Relaxed structures from a DFT study of randomly placed O atoms on N sites in W2N (I41/amd); 6.2 per 100 lattice sites, or 19% of the N sites

They can include metastable forms, forms that only their symmetry keeps from distorting, and reference structures, such as a clean host or a free molecule. Many lattices were held, and may come from another functional. Learned potentials proposed many of the starting structures, and made any amorphous part.

A periodic cell (52 N, 12 O and 128 W atoms), relaxed in PBEsol with the lattice free:
192
Lattice="-6.5165 -10.6433 -4.0331 10.6796 -6.3845 -3.7457 2.3472 -6.3719 11.7813" pbc="T T T"
W 2.04 -14.912 -5.996
N 4.185 -14.894 -5.791
W 4.272 -17.021 -5.645
W 4.275 -12.824 -5.595
W -2.264 -12.774 -4.164
W 2.039 -12.77 -4.042
W 6.355 -12.761 -3.992
N -6.392 -10.655 -4.007
W 6.346 -8.567 -3.991
N 2.111 -14.895 -3.879
N -2.147 -10.652 -3.927
N 2.145 -10.638 -3.919
W -0.044 -14.881 -3.816
N 6.403 -14.876 -3.812
W -4.292 -10.653 -3.84
W -0.041 -10.644 -3.83
N 6.426 -10.615 -3.814
W 4.234 -14.928 -3.684
W 4.239 -10.587 -3.651
W 8.579 -10.664 -3.644
W -4.329 -8.513 -2.165
W -0.137 -8.536 -2.158
W -4.358 -12.784 -2.136
N -2.25 -12.767 -2.067
W -0.11 -12.752 -2.116
W 4.331 -8.449 -2.057
W 4.291 -4.245 -2.069
W 4.196 -17.018 -1.963
W 8.424 -12.784 -1.968
W 4.225 -12.749 -2.021
N -2.221 -8.524 -2.036
O 1.999 -8.493 -1.967
W 8.544 -8.495 -1.966
N 1.996 -17.017 -1.946
N 2.021 -12.772 -1.943
N 6.324 -12.777 -1.901
N 6.375 -8.505 -1.883
W -2.168 -6.39 -1.872
N 2.085 -4.262 -1.86
N 6.405 -4.256 -1.898
N 6.333 -17.039 -1.81
W 2.122 -14.903 -1.769
W -2.117 -10.659 -1.817
W 2.082 -10.721 -1.794
W 6.416 -14.931 -1.709
W 6.451 -10.643 -1.727
W 6.467 -6.379 -1.69
W 2.16 -6.317 -1.75
W -0.048 -14.908 -0.19
W -4.316 -10.627 -0.178
W -0.041 -6.4 -0.208
W 4.23 -19.194 -0.108
O 0.237 -17.002 -0.069
W 4.28 -14.828 -0.053
W -0.01 -10.563 -0.147
W 4.235 -10.609 -0.125
N 0.047 -8.516 -0.051
W 4.251 -6.366 -0.13
W -0.019 -2.129 -0.12
N -4.263 -12.761 -0.042
W -2.226 -12.774 0.049
O 0.176 -12.817 0.002
W 8.54 -10.639 -0.041
N 4.342 -8.506 0.048
W 8.565 -6.38 -0.016
N 0.043 -4.284 0.048
N 4.323 -4.251 0.046
N 4.397 -12.77 0.073
N 8.681 -12.757 0.13
W -2.146 -8.502 0.076
N 8.644 -8.508 0.138
O 4.428 -17.114 0.177
W 2.28 -17.032 0.151
W 2.288 -12.766 0.152
W 6.506 -12.789 0.193
W 2.179 -8.491 0.176
W 6.47 -8.53 0.213
W 2.156 -4.285 0.244
W 6.573 -17.061 0.282
W 10.751 -8.46 0.349
W -2.12 -14.905 1.73
W 1.996 -19.141 1.815
W 2.153 -14.885 1.801
W -2.138 -10.661 1.765
W 2.158 -10.643 1.843
N -0.003 -14.879 1.927
W 6.466 -14.926 1.903
W 6.444 -10.656 1.888
W 2.198 -6.395 1.897
W 6.415 -6.396 1.88
O -0.127 -6.347 1.913
O 4.097 -19.085 2.008
W 6.524 -19.127 1.983
W 10.725 -10.674 1.969
N -0.02 -10.635 1.96
N 4.282 -10.647 1.984
N 4.239 -6.384 1.965
N -0.015 -2.119 1.991
W -0.014 -17.007 2.056
N 4.303 -14.923 2.062
N 8.587 -14.882 2.082
W -4.317 -12.777 2.064
W 0.072 -12.767 2.115
N 8.573 -10.637 2.053
W 0.059 -8.577 2.06
W 4.361 -8.515 2.147
W 0.095 -4.183 2.147
W 4.387 -12.771 2.17
W 8.686 -12.756 2.239
W 8.631 -8.502 2.241
W 4.355 -4.248 2.16
W 4.459 -16.979 2.297
W 2.105 -16.999 3.719
W -2.122 -12.766 3.713
W -2.099 -8.497 3.715
N -2.042 -14.888 3.833
W 2.191 -12.788 3.764
W 2.156 -8.516 3.802
W 6.43 -8.544 3.81
W 6.527 -21.29 3.88
O 2.528 -19.138 3.916
W 6.555 -16.999 3.901
N 2.243 -14.932 3.905
W 6.467 -12.765 3.86
W 10.72 -12.827 3.929
N 2.245 -10.666 3.945
N -2.025 -10.629 3.872
W 2.201 -4.248 3.854
W 0.08 -14.945 4.032
N 6.537 -14.879 4.011
N 6.551 -10.609 3.992
W 0.101 -6.392 4.036
N 2.251 -6.392 4.011
W 4.593 -19.18 4.097
N 6.668 -19.153 4.084
W -4.137 -14.847 4.058
W 0.11 -10.66 4.061
W 4.342 -10.654 4.092
O 10.965 -10.643 4.091
W 4.267 -6.373 4.055
W 8.671 -14.889 4.196
W 4.376 -14.809 4.172
W 8.6 -10.624 4.165
W 0.152 -17.06 5.737
W 4.282 -17.062 5.749
W -0.013 -12.795 5.705
W 0.067 -8.512 5.724
O -2.241 -17.039 5.839
N 2.18 -17.007 5.837
N -2.122 -12.777 5.84
W 4.414 -12.706 5.843
W 4.352 -8.478 5.756
W 8.78 -17.023 5.874
O 2.082 -12.733 5.894
W 8.639 -12.722 5.853
N 2.2 -8.492 5.913
N 6.434 -8.496 5.913
W 2.297 -19.159 6.026
O 6.385 -17.026 6.021
W -1.993 -14.859 5.959
W 2.264 -14.92 6.016
N 6.455 -12.757 5.965
N 10.726 -12.716 6.031
W -1.998 -10.61 5.986
N 2.204 -4.254 5.978
W 6.599 -14.825 6.123
W 2.312 -10.559 6.053
W 6.53 -10.621 6.109
W 2.249 -6.349 6.119
W 10.877 -14.872 6.19
W 10.856 -10.648 6.226
W 0.106 -14.895 7.639
W 4.397 -14.905 7.672
W 0.143 -10.651 7.656
W 4.41 -6.364 7.737
N 0.235 -12.767 7.799
W 4.378 -10.614 7.805
W 8.683 -10.569 7.771
N 0.169 -8.499 7.829
N 4.499 -12.771 7.941
W -1.96 -12.717 7.94
N 4.45 -8.489 7.862
W 2.336 -12.751 8.012
O 8.921 -12.69 7.972
W 2.285 -8.481 8.022
W 6.486 -8.478 8.018
W 11.045 -12.774 8.124
W 6.531 -12.745 8.062
W 2.28 -10.611 9.722
W 2.172 -6.356 9.709
N 0.131 -10.61 9.772
W 4.477 -8.573 9.991

A periodic cell (52 N, 12 O and 128 W atoms), relaxed in PBEsol with the lattice free:
192
Lattice="-8.451 -4.2904 7.7291 -8.7012 4.2834 -8.0025 -0.134 -12.7404 -7.8002" pbc="T T T"
N -8.853 -6.364 -13.891
W -8.711 -8.421 -13.685
W -10.934 -8.483 -12.083
W -6.623 -8.462 -11.93
W -13.042 -10.631 -11.819
N -6.558 -10.572 -11.84
N -10.821 -6.345 -11.832
W -8.733 -6.299 -11.785
W -8.828 -2.097 -11.755
W -8.721 -10.608 -11.716
W -4.445 -10.574 -11.729
W -13.016 -8.511 -10.119
W -8.75 -8.413 -10.067
W -8.928 0.013 -10.08
N -10.897 -8.464 -9.975
W -4.46 -8.449 -9.982
W -8.75 -4.226 -10.032
W -10.904 -10.596 -9.872
N -10.934 -4.236 -9.935
N -6.603 -4.211 -9.894
N -6.608 -8.483 -9.814
W -6.574 -6.373 -9.768
W -6.54 -10.585 -9.737
W -10.804 -6.345 -9.731
W -13.052 -10.624 -8.213
W -8.796 -10.589 -8.187
W -13.07 -6.422 -8.169
W -8.74 2.203 -8.203
W -8.691 -6.355 -8.059
W -8.714 -2.121 -8.137
N -12.958 -12.745 -7.992
W -4.44 -10.592 -8.026
N -12.979 -8.496 -8.003
N -8.681 -8.472 -7.973
W -4.449 -6.346 -8.032
O -12.86 -4.266 -8.042
O -8.448 0.055 -7.997
W -15.102 -12.775 -7.928
N -8.694 -12.714 -7.886
N -4.419 -12.719 -7.875
W -15.134 -8.466 -7.899
W -10.838 -8.523 -7.858
N -4.419 -8.471 -7.873
N -8.634 -4.196 -7.913
W -10.826 -12.744 -7.849
W -6.531 -4.3 -7.794
W -10.727 -4.215 -7.826
W -6.583 -12.742 -7.737
W -2.272 -12.689 -7.697
W -2.29 -8.565 -7.665
W -6.568 -8.511 -7.698
W -10.8 -2.002 -6.252
W -10.913 2.137 -6.278
W -15.14 -10.659 -6.231
W -10.901 -6.37 -6.173
W -15.163 -6.335 -6.231
W -6.528 -2.056 -6.183
W -6.493 2.166 -6.16
O -8.857 -10.751 -6.074
W -6.709 -10.651 -6.07
N -13.06 -10.614 -6.118
W -10.979 -10.61 -6.149
N -13.075 -6.364 -6.053
O -8.781 2.145 -6.06
N -8.804 -6.353 -5.953
W -2.283 -6.416 -5.983
W -6.567 -6.33 -6.009
N -12.959 -2.119 -5.999
N -8.675 -2.104 -6.033
N -4.402 -2.116 -5.959
W -12.933 -12.742 -5.897
O -4.672 -10.646 -5.911
W -2.182 -10.622 -5.947
W -12.916 -8.467 -5.894
W -8.717 -8.38 -5.867
N -4.481 -6.399 -5.922
W -13.02 -4.242 -5.904
W -8.607 -0.019 -5.881
W -8.629 -12.799 -5.775
W -4.36 -12.778 -5.769
W -4.364 -8.458 -5.759
W -4.425 -4.25 -5.817
W -8.592 -4.243 -5.811
W -15.137 -8.54 -4.268
W -15.088 -4.178 -4.279
W -10.833 -4.143 -4.273
W -10.731 0.053 -4.273
W -10.818 -12.758 -4.158
W -10.761 -8.573 -4.197
W -6.574 -8.582 -4.179
W -2.3 -4.227 -4.156
N -10.785 -2.079 -4.159
W -6.538 0.056 -4.16
N -10.689 2.159 -4.184
N -10.694 -14.876 -4.055
W -6.482 -12.747 -4.097
N -14.998 -10.592 -4.134
N -10.681 -10.619 -4.053
O -14.888 -6.337 -4.12
W -6.503 -4.122 -4.107
N -6.482 -2.081 -4.086
W -12.887 -10.645 -4.011
N -6.381 -10.63 -3.978
W -2.233 -8.527 -4.045
O -10.625 -6.31 -4.048
W -8.577 -10.614 -3.935
W -8.514 -6.386 -3.86
N -2.162 -6.37 -3.879
W -12.839 -6.329 -3.948
W -12.931 -2.179 -3.904
W -8.62 -2.113 -3.933
W -4.262 -10.645 -3.83
O -6.399 -6.424 -3.837
W -4.253 -6.336 -3.818
W -4.343 -2.146 -3.85
W -12.896 -8.462 -2.314
W -8.682 -4.231 -2.269
O -15.163 -0.052 -2.284
W -12.846 0.021 -2.302
W -8.629 -12.742 -2.222
W -8.619 -8.52 -2.187
W -4.35 -8.488 -2.17
O -15.312 -4.272 -2.162
W -12.783 -4.282 -2.243
W -4.337 -4.25 -2.175
N -10.799 -0.006 -2.16
W -8.631 0.017 -2.203
W -4.347 0.048 -2.18
N -10.78 -8.55 -2.08
N -6.493 -8.536 -2.084
N -10.758 -4.315 -2.144
N -2.316 -4.263 -2.056
W -15.045 -2.169 -2.055
W -10.693 -2.116 -2.052
N -6.509 0.006 -2.053
N -10.783 -12.779 -2.042
N -6.499 -12.789 -1.999
W -14.983 -6.431 -1.989
O -6.554 -4.42 -1.978
W -6.465 -2.028 -1.971
N -2.248 0.011 -2.008
W -10.76 -14.878 -1.947
W -10.708 -10.672 -1.945
W -6.424 -10.664 -1.877
W -10.692 -6.442 -1.911
W -2.178 -2.103 -1.853
W -6.419 -14.833 -1.849
W -2.172 -6.414 -1.763
W -6.318 -6.484 -1.718
W -12.916 -2.116 -0.426
W -8.621 -14.902 -0.263
W -12.852 -6.407 -0.328
W -8.584 -2.133 -0.332
N -17.116 -0.022 -0.261
W -8.6 -10.668 -0.239
N -12.825 -8.515 -0.205
W -8.605 -6.382 -0.215
N -8.495 -4.238 -0.168
W -4.386 -2.103 -0.24
N -8.584 -12.786 -0.113
N -8.554 -8.529 -0.068
W -4.269 -6.315 -0.108
W -14.815 -4.253 -0.096
N -12.736 -4.238 -0.141
N -4.243 -4.238 -0.073
W -10.706 -8.574 0.022
W -6.513 -8.598 0.037
W -10.67 -4.257 -0.035
W -2.196 -4.218 0.045
W -6.43 -4.184 0.13
W -10.813 -2.124 1.65
W -10.712 -6.357 1.67
W -6.401 -6.431 1.709
N -12.912 -2.139 1.689
O -8.693 -2.141 1.808
W -6.376 -2.09 1.774
N -8.638 -10.668 1.862
N -8.557 -6.432 1.894
W -8.559 -4.384 1.947
N -4.318 -2.124 1.876
W -8.537 -12.767 1.997
W -8.485 -8.55 2.042
W -12.763 -4.285 1.956
W -4.222 -4.293 2.038
W -10.66 -4.253 3.611
W -6.467 -4.275 3.592
N -10.643 -6.407 3.774
N -6.353 -6.377 3.829
W -8.454 -2.228 3.948
N -6.295 -2.169 3.869
W -8.515 -6.426 4.003
W -8.613 -4.276 5.637

A periodic cell (52 N, 12 O and 128 W atoms), relaxed in PBEsol with the lattice free:
192
Lattice="-6.5109 -10.6361 -4.0431 12.8811 -4.2536 0.2254 -1.9342 -6.372 11.7226" pbc="T T T"
N -6.446 -10.623 -4.003
W 4.063 -12.752 -2.08
W -0.108 -12.749 -2.106
W -0.068 -8.557 -2.123
W -4.254 -8.492 -2.094
W 4.216 -8.485 -2.058
N -2.273 -12.765 -2.031
N 1.978 -12.76 -1.985
N -2.222 -8.515 -2.011
O 6.141 -12.764 -1.868
W -2.147 -10.647 -1.862
N 2.044 -8.516 -1.949
W -2.168 -6.381 -1.895
W 2.114 -10.632 -1.768
N 6.325 -8.544 -1.781
W 6.425 -14.926 -1.667
W 6.473 -10.602 -1.631
W -0.035 -14.894 -0.154
W -4.326 -10.63 -0.235
W -0.02 -6.364 -0.194
W 4.173 -6.322 -0.152
W 4.209 -14.843 -0.141
W 4.224 -10.673 -0.142
W -0.048 -10.637 -0.148
W -0.02 -2.122 -0.149
W 4.238 -2.128 -0.107
W -6.289 -12.791 0.014
N -4.21 -12.763 -0.009
N 0.041 -12.765 0.001
O 4.555 -12.755 0.042
W 8.581 -10.628 0.046
N -4.169 -8.505 0.02
N 0.054 -8.506 -0.008
W 8.516 -6.362 -0.032
N 4.326 -4.271 0.05
N 0.052 -4.242 0.001
W -2.124 -12.754 0.079
W 2.073 -12.751 0.128
O 4.419 -8.568 0.079
W -2.099 -8.5 0.089
W -2.124 -4.219 0.075
N 8.621 -4.245 0.12
W 6.637 -12.764 0.215
W 2.092 -8.528 0.161
N 8.65 -8.486 0.226
W 2.158 -4.253 0.187
W 6.448 -4.233 0.217
W 6.572 -8.493 0.32
W 10.747 -4.273 0.325
W -2.168 -14.891 1.756
W -2.17 -10.614 1.788
W 2.149 -10.633 1.845
W -2.111 -6.374 1.772
W 2.132 -6.404 1.821
W 2.189 -14.927 1.856
W 6.441 -14.879 1.9
N -4.327 -10.636 1.854
N -0.017 -6.367 1.905
N 4.229 -6.398 1.947
W 6.298 -6.341 1.919
W 2.144 -2.117 1.911
N -0.038 -14.885 1.961
N 4.294 -14.902 1.977
W 6.442 -10.661 1.963
N -0.052 -10.633 1.958
N 4.264 -10.644 1.974
W 10.766 -6.405 2.022
N -0.074 -2.101 1.966
W -4.159 -12.761 2.101
W 0.032 -12.766 2.116
N 8.583 -10.633 2.146
W -4.141 -8.513 2.117
W 0.028 -8.526 2.113
O 8.45 -6.395 2.08
W 0.016 -4.238 2.108
W 4.363 -4.24 2.147
W 4.389 -17.031 2.218
W 4.391 -12.767 2.169
W 4.328 -8.536 2.208
W 8.613 -4.21 2.232
W 8.758 -8.557 2.328
W -6.408 -12.757 3.712
W -2.062 -12.764 3.732
W 2.202 -17.024 3.812
N -6.347 -14.902 3.804
W 2.196 -12.814 3.762
W 6.503 -8.482 3.842
W -2.073 -8.438 3.799
W 2.173 -8.437 3.803
W 2.157 -4.262 3.785
W -4.311 -14.93 3.944
O -1.877 -14.887 3.871
W 6.501 -12.777 3.926
O -1.83 -10.664 3.885
N -2.011 -6.37 3.879
N 2.296 -6.379 3.925
N 2.315 -14.889 3.982
N 6.567 -14.891 4.008
O 2.376 -10.67 3.996
W -4.288 -10.646 3.957
W 0.215 -10.628 4.043
W 10.808 -8.569 4.027
W 0.116 -6.369 4.007
N 6.618 -6.376 4.018
W 0.217 -14.86 4.053
W 4.395 -14.893 4.098
W 4.542 -10.666 4.076
N 6.607 -10.626 4.073
W 4.41 -6.362 4.055
O 10.963 -6.285 4.145
W 8.687 -10.651 4.245
W 8.658 -6.365 4.195
W -4.169 -12.779 5.603
W -4.126 -16.983 5.661
W 0.051 -16.992 5.698
W 0.104 -12.736 5.694
W 0.098 -8.512 5.74
W 4.385 -8.537 5.694
N -2.099 -16.998 5.751
N -2.062 -12.753 5.84
W 4.367 -12.761 5.79
W 0.085 -4.267 5.752
N 2.158 -16.992 5.925
W 4.357 -17.003 5.879
W -6.319 -14.803 5.921
W 8.692 -12.807 5.901
N 2.219 -12.742 5.87
N -2.062 -8.502 5.905
N 2.234 -8.51 5.911
N 6.504 -8.492 5.945
W 8.681 -8.448 5.898
N 2.191 -4.23 5.879
W -1.996 -14.871 5.991
N 6.5 -12.754 6.031
W -2.007 -10.619 5.997
W -1.956 -6.376 5.98
W 2.264 -6.374 6.033
W 2.266 -19.108 6.081
N 6.509 -17.009 6.052
W 2.332 -14.88 6.105
W 6.52 -14.878 6.135
W 2.355 -10.624 6.133
N 10.808 -8.507 6.136
W 6.616 -6.357 6.14
W 6.579 -10.636 6.175
W -0.004 -19.183 7.633
W -4.187 -14.875 7.588
W -4.213 -10.651 7.585
W 4.411 -19.155 7.741
W 0.082 -14.84 7.671
N -4.119 -12.763 7.706
W 0.112 -10.631 7.666
W 4.434 -10.538 7.748
W 0.125 -6.391 7.719
W 4.357 -6.431 7.694
N -4.111 -17.023 7.756
O 0.28 -17.034 7.825
W 4.419 -14.918 7.819
N 0.17 -12.776 7.79
W 8.674 -10.624 7.818
N 0.152 -8.525 7.849
N 4.465 -8.475 7.799
W -2.06 -17.035 7.858
W -6.29 -16.936 7.945
W -1.994 -12.732 7.935
O 4.572 -12.728 7.921
W 2.416 -17.003 8.025
N 4.506 -17.007 7.989
N 8.787 -12.76 8.001
W 2.213 -12.727 7.992
W -1.982 -8.49 7.996
W 6.627 -8.496 8.048
N 8.788 -8.507 8.01
W 2.253 -8.45 8.01
W 6.688 -12.776 8.124
W 6.6 -17.016 8.152
W 10.888 -8.516 8.234
W -2.111 -10.627 9.627
N -4.194 -10.614 9.691
W 2.37 -10.613 9.663
W 6.571 -10.638 9.74
W -2.127 -6.389 9.67
W 6.591 -14.891 9.839
N 4.41 -10.663 9.847
O 0.037 -10.562 9.786
W 0.164 -12.835 9.904
N 8.663 -10.605 9.931
W 4.46 -8.505 9.914
O 0.014 -6.372 9.866
W 0.2 -8.467 9.97
W 4.454 -12.787 10.053
W 8.781 -12.74 10.103
